Relaxed structures: I41/amd TiO2(101) on R-3m TlErS2(0001)

4 cells of TiO2(101) on 6 of TlErS2(0001), with [010] along [11-20]; the film is strained by +4.2% and +0.1% in the plane and −1.5% along its normal. The learned potential PET-MAD placed the film on the substrate, for up to three pairs of terminations. DFT then relaxed up to 6 Å on each side of the interface, with the rest of the substrate held and the rest of the film rigid, and the same atoms of each slab alone.

The interface (18 Er, 96 O, 36 S, 48 Ti and 18 Tl atoms), relaxed in r2SCAN+rVV10:
216
Lattice="-1.9727 3.4168 0 -17.7542 -10.2504 0 0 0 57.6" pbc="T T F"
Tl -15.874 -6.885 7.087
Tl -9.956 -3.468 7.087
Tl -4.038 -0.051 7.087
S -13.846 -7.99 8.949
S -7.927 -4.573 8.949
S -2.01 -1.156 8.949
S -17.73 -7.952 9.015
S -11.812 -4.535 9.015
S -5.894 -1.118 9.015
Er -15.798 -9.117 10.532
Er -13.796 -5.684 10.455
Er -9.88 -5.7 10.532
Er -7.878 -2.268 10.455
Er -3.962 -2.283 10.532
Er -1.96 1.149 10.455
S -15.751 -6.81 12.022
S -11.869 -6.847 12.002
S -9.834 -3.393 12.022
S -5.951 -3.43 12.002
S -3.915 0.023 12.022
S -0.033 -0.014 12.002
Tl -17.754 -7.973 14.253
Tl -13.809 -7.973 14.253
Tl -11.836 -4.556 14.253
Tl -7.891 -4.556 14.253
Tl -5.918 -1.139 14.253
Tl -1.973 -1.139 14.253
S -15.781 -9.111 16.51
S -13.809 -5.695 16.51
S -9.863 -5.695 16.51
S -7.891 -2.278 16.51
S -3.945 -2.278 16.51
S -1.973 1.139 16.51
Er -15.781 -6.834 17.988
Er -11.836 -6.834 17.988
Er -9.863 -3.417 17.988
Er -5.918 -3.417 17.988
Er -3.945 0 17.988
Er 0 0 17.988
S -17.754 -7.973 19.466
S -13.809 -7.973 19.466
S -11.836 -4.556 19.466
S -7.891 -4.556 19.466
S -5.918 -1.139 19.466
S -1.973 -1.139 19.466
Tl -15.781 -9.111 21.723
Tl -13.809 -5.695 21.723
Tl -9.863 -5.695 21.723
Tl -7.891 -2.278 21.723
Tl -3.945 -2.278 21.723
Tl -1.973 1.139 21.723
S -19.711 -6.832 23.945
S -15.786 -6.843 23.913
S -9.863 -3.427 23.923
S -13.728 -3.379 23.994
S -7.844 0.016 24.005
S -3.979 -0.028 23.968
Er -15.741 -4.541 25.389
Er -9.866 -1.152 25.366
Er -3.918 2.285 25.418
Er -17.75 -7.978 25.451
Er -11.8 -4.545 25.546
Er -5.924 -1.153 25.5
S -17.714 -5.681 26.867
S -13.81 -5.704 26.863
S -7.913 -2.307 26.909
S -1.987 1.123 26.875
S -11.746 -2.236 26.963
S -5.876 1.15 26.994
Tl -15.629 -6.763 28.773
Tl -3.842 0.041 28.775
Tl -9.93 -1.219 28.914
O -10.32 -3.739 30.926
O -6.879 0.528 30.927
O -1.469 1.379 30.945
O -15.801 -4.594 30.956
O -16.589 -7.339 31.722
O -13.126 -3.072 31.653
O -7.716 -2.222 31.653
O -4.264 2.049 31.68
Ti -11.728 -4.522 31.777
Ti -8.276 -0.27 31.762
Ti -2.868 0.572 31.782
Ti -17.172 -5.418 31.853
O -13.417 -5.534 32.25
O -18.876 -6.368 32.275
O -9.991 -1.232 32.306
O -4.576 -0.386 32.294
Ti -18.135 -8.329 32.361
Ti -12.767 -7.299 32.358
Ti -9.209 -3.212 32.387
Ti -5.778 1.056 32.37
O -16.355 -4.911 33.323
O -10.924 -4.097 33.293
O -7.471 0.166 33.288
O -2.041 1.025 33.299
O -14.395 -3.798 34.346
O -17.86 -8.064 34.358
O -8.987 -2.939 34.353
O -5.537 1.332 34.353
Ti -15.952 -4.759 35.198
Ti -10.582 -3.811 35.185
Ti -5.155 -2.95 35.176
Ti -1.7 1.311 35.18
O -15.295 -6.596 35.289
O -11.843 -2.33 35.278
O -6.42 -1.478 35.275
O -2.967 2.793 35.281
O -17.56 -5.631 35.839
O -12.141 -4.768 35.839
O -8.692 -0.498 35.833
O -3.267 0.354 35.835
Ti -16.858 -7.497 35.941
Ti -13.405 -3.226 35.941
Ti -7.981 -2.372 35.941
Ti -4.528 1.899 35.941
O -18.487 -8.461 36.695
O -15.035 -4.19 36.695
O -9.61 -3.335 36.695
O -6.158 0.936 36.695
O -16.607 -7.337 37.833
O -13.155 -3.066 37.833
O -7.73 -2.211 37.833
O -4.278 2.06 37.833
Ti -18.241 -8.299 38.587
Ti -14.788 -4.028 38.587
Ti -9.364 -3.174 38.587
Ti -5.911 1.097 38.587
O -19.512 -6.756 38.714
O -14.087 -5.902 38.714
O -10.635 -1.631 38.714
O -5.21 -0.776 38.714
O -16.344 -4.926 39.28
O -10.919 -4.071 39.28
O -7.467 0.2 39.28
O -2.042 1.054 39.28
Ti -15.645 -6.797 39.405
Ti -12.193 -2.526 39.405
Ti -6.768 -1.672 39.405
Ti -3.316 2.599 39.405
O -17.275 -7.761 40.16
O -13.822 -3.489 40.16
O -8.398 -2.635 40.16
O -4.945 1.636 40.16
O -15.395 -6.636 41.297
O -11.942 -2.365 41.297
O -6.517 -1.511 41.297
O -3.065 2.76 41.297
Ti -17.028 -7.599 42.051
Ti -13.576 -3.328 42.051
Ti -8.151 -2.474 42.051
Ti -4.699 1.798 42.051
O -18.299 -6.056 42.178
O -12.874 -5.202 42.178
O -9.422 -0.931 42.178
O -3.997 -0.076 42.178
O -18.584 -8.496 42.744
O -15.131 -4.225 42.744
O -9.706 -3.371 42.744
O -6.254 0.9 42.744
Ti -14.432 -6.097 42.87
Ti -10.98 -1.826 42.87
Ti -5.555 -0.972 42.87
Ti -2.103 3.299 42.87
O -16.062 -7.06 43.624
O -12.61 -2.789 43.624
O -7.185 -1.935 43.624
O -3.733 2.336 43.624
O -19.607 -6.79 44.762
O -14.182 -5.936 44.762
O -10.73 -1.665 44.762
O -5.305 -0.811 44.762
Ti -15.815 -6.899 45.516
Ti -12.363 -2.627 45.516
Ti -6.938 -1.773 45.516
Ti -3.486 2.498 45.516
O -17.087 -5.356 45.643
O -11.662 -4.501 45.643
O -8.21 -0.23 45.643
O -2.785 0.624 45.643
O -17.378 -7.798 46.162
O -13.926 -3.527 46.162
O -8.501 -2.673 46.162
O -5.049 1.598 46.162
Ti -18.667 -6.278 46.273
Ti -13.243 -5.424 46.273
Ti -9.79 -1.153 46.273
Ti -4.365 -0.299 46.273
O -14.816 -6.327 47.103
O -11.364 -2.055 47.103
O -5.939 -1.201 47.103
O -2.487 3.07 47.103
O -18.293 -6.047 48.148
O -12.868 -5.193 48.148
O -9.416 -0.922 48.148
O -3.991 -0.067 48.148
Ti -14.51 -6.132 49.12
Ti -11.058 -1.861 49.12
Ti -5.633 -1.007 49.12
Ti -2.181 3.264 49.12
O -15.773 -4.601 49.188
O -10.348 -3.747 49.188
O -6.896 0.524 49.188
O -1.471 1.378 49.188
Ti -17.466 -5.579 49.638
Ti -12.041 -4.724 49.638
Ti -8.589 -0.453 49.638
Ti -3.164 0.401 49.638
O -16.08 -7.054 49.793
O -12.628 -2.783 49.793
O -7.203 -1.928 49.793
O -3.751 2.342 49.793
O -18.858 -6.378 50.509
O -13.434 -5.524 50.509
O -9.981 -1.253 50.509
O -4.556 -0.398 50.509

The strained slab of I41/amd TiO2(101) alone (96 O and 48 Ti atoms), relaxed in r2SCAN+rVV10:
144
Lattice="-1.9727 3.4168 0 -17.7542 -10.2504 0 0 0 33.6" pbc="T T F"
O -15.761 -4.579 7.016
O -10.322 -3.75 7.017
O -6.87 0.522 7.018
O -1.445 1.378 7.017
O -16.564 -7.336 7.737
O -13.109 -3.072 7.738
O -7.685 -2.217 7.738
O -4.233 2.055 7.737
Ti -17.125 -5.408 7.872
Ti -11.715 -4.526 7.874
Ti -8.252 -0.274 7.875
Ti -2.828 0.582 7.874
O -18.845 -6.355 8.344
O -13.403 -5.534 8.344
O -9.968 -1.234 8.345
O -4.543 -0.378 8.345
Ti -18.08 -8.325 8.421
Ti -12.752 -7.305 8.419
Ti -9.201 -3.204 8.42
Ti -5.75 1.07 8.421
O -16.331 -4.92 9.377
O -10.89 -4.094 9.378
O -7.434 0.169 9.379
O -2.011 1.026 9.378
O -17.83 -8.049 10.423
O -14.374 -3.787 10.426
O -8.953 -2.922 10.425
O -5.502 1.351 10.424
Ti -15.937 -4.714 11.252
Ti -10.555 -3.777 11.25
Ti -5.132 -2.919 11.25
Ti -1.677 1.344 11.251
O -15.265 -6.589 11.355
O -11.809 -2.318 11.354
O -6.384 -1.464 11.354
O -2.932 2.807 11.354
O -17.532 -5.617 11.912
O -12.11 -4.753 11.911
O -8.658 -0.48 11.911
O -3.233 0.373 11.911
Ti -16.825 -7.487 12.01
Ti -13.372 -3.216 12.01
Ti -7.947 -2.362 12.01
Ti -4.495 1.909 12.01
O -18.454 -8.451 12.765
O -15.002 -4.18 12.765
O -9.577 -3.326 12.765
O -6.125 0.945 12.765
O -16.574 -7.327 13.902
O -13.122 -3.056 13.902
O -7.697 -2.201 13.902
O -4.245 2.07 13.902
Ti -18.207 -8.289 14.656
Ti -14.755 -4.018 14.656
Ti -9.33 -3.164 14.656
Ti -5.878 1.107 14.656
O -19.479 -6.746 14.783
O -14.054 -5.892 14.783
O -10.602 -1.621 14.783
O -5.177 -0.767 14.783
O -16.311 -4.916 15.349
O -10.886 -4.061 15.349
O -7.434 0.21 15.349
O -2.009 1.064 15.349
Ti -15.612 -6.787 15.475
Ti -12.16 -2.516 15.475
Ti -6.735 -1.662 15.475
Ti -3.282 2.609 15.475
O -17.241 -7.751 16.229
O -13.789 -3.48 16.229
O -8.364 -2.626 16.229
O -4.912 1.645 16.229
O -15.361 -6.627 17.367
O -11.909 -2.355 17.367
O -6.484 -1.501 17.367
O -3.032 2.77 17.367
Ti -16.995 -7.589 18.121
Ti -13.543 -3.318 18.121
Ti -8.118 -2.464 18.121
Ti -4.665 1.807 18.121
O -18.266 -6.046 18.248
O -12.841 -5.192 18.248
O -9.389 -0.921 18.248
O -3.964 -0.067 18.248
O -18.55 -8.487 18.814
O -15.098 -4.216 18.814
O -9.673 -3.361 18.814
O -6.221 0.91 18.814
Ti -14.399 -6.087 18.939
Ti -10.947 -1.816 18.939
Ti -5.522 -0.962 18.939
Ti -2.07 3.309 18.939
O -16.029 -7.051 19.694
O -12.577 -2.78 19.694
O -7.152 -1.925 19.694
O -3.699 2.346 19.694
O -19.574 -6.781 20.831
O -14.149 -5.926 20.831
O -10.697 -1.655 20.831
O -5.272 -0.801 20.831
Ti -15.782 -6.889 21.585
Ti -12.33 -2.618 21.585
Ti -6.905 -1.764 21.585
Ti -3.453 2.508 21.585
O -17.053 -5.346 21.712
O -11.629 -4.492 21.712
O -8.176 -0.221 21.712
O -2.751 0.634 21.712
O -17.345 -7.788 22.231
O -13.893 -3.517 22.231
O -8.468 -2.663 22.231
O -5.016 1.608 22.231
Ti -18.634 -6.269 22.342
Ti -13.209 -5.414 22.342
Ti -9.757 -1.143 22.342
Ti -4.332 -0.289 22.342
O -14.783 -6.317 23.172
O -11.331 -2.046 23.172
O -5.906 -1.191 23.172
O -2.454 3.079 23.172
O -18.26 -6.037 24.218
O -12.835 -5.183 24.218
O -9.383 -0.912 24.218
O -3.958 -0.058 24.218
Ti -14.477 -6.122 25.189
Ti -11.025 -1.851 25.189
Ti -5.6 -0.997 25.189
Ti -2.148 3.274 25.189
O -15.74 -4.592 25.258
O -10.315 -3.737 25.258
O -6.863 0.534 25.258
O -1.438 1.388 25.258
Ti -17.433 -5.569 25.707
Ti -12.008 -4.714 25.707
Ti -8.556 -0.444 25.707
Ti -3.131 0.411 25.707
O -16.047 -7.044 25.862
O -12.595 -2.773 25.862
O -7.17 -1.919 25.862
O -3.718 2.352 25.862
O -18.825 -6.368 26.579
O -13.4 -5.514 26.579
O -9.948 -1.243 26.579
O -4.523 -0.388 26.579
